Relaxed crystal structures

MgC2 (P42/mnm), relaxed in HSE06:
{"group": "P4_2/mnm", "cell": {"a": 3.928, "c": 4.947}, "sites": [["Mg", "2a", 0, 0, 0], ["C", "4f", 0.3882, 0.3882, 0]]}

GeBr2 (P42/mnm), relaxed in HSE06:
{"group": "P4_2/mnm", "cell": {"a": 6.688, "c": 4.133}, "sites": [["Ge", "2a", 0, 0, 0], ["Br", "4f", 0.2989, 0.2989, 0]]}

MgH2 (P42/mnm), relaxed in HSE06:
{"group": "P4_2/mnm", "cell": {"a": 4.486, "c": 2.998}, "sites": [["Mg", "2a", 0, 0, 0], ["H", "4f", 0.3045, 0.3045, 0]]}

MgI2 (P42/mnm), relaxed in HSE06:
{"group": "P4_2/mnm", "cell": {"a": 7.053, "c": 4.257}, "sites": [["Mg", "2a", 0, 0, 0], ["I", "4f", 0.3061, 0.3061, 0]]}
